Relaxed structures: Cu6Sn5 with Pd on 1 of 12 Cu sites

The cell and atoms relaxed within their starting symmetry. The learned potential PET-MAD chose the sites of any additives.

The crystal (Cu11PdSn10), relaxed in r2SCAN:
22
Lattice="6.6301 0.0035 -0.0049 2.6065 6.0784 0.0056 1.2544 0.8428 9.7104" pbc="T T T"
Sn 5.006 4.714 0.278
Cu 1.905 1.303 1.046
Sn 8.063 3.96 1.39
Cu 3.816 2.742 1.957
Sn 6.131 1.398 2.416
Cu 3.609 5.318 2.391
Cu 5.767 4.002 2.858
Sn 3.032 0.656 3.47
Pd 7.913 5.251 3.828
Sn 3.549 3.766 4.55
Cu 0.701 0.441 4.891
Sn 6.89 3.132 5.139
Cu 2.583 1.682 5.928
Sn 7.446 6.285 6.279
Cu 4.663 2.885 6.823
Cu 6.926 1.629 7.295
Sn 4.367 5.512 7.289
Cu 6.654 4.172 7.751
Sn 2.423 2.985 8.317
Cu 8.59 5.634 8.659
Sn 5.492 2.203 9.43
Cu 3.871 6.919 9.702
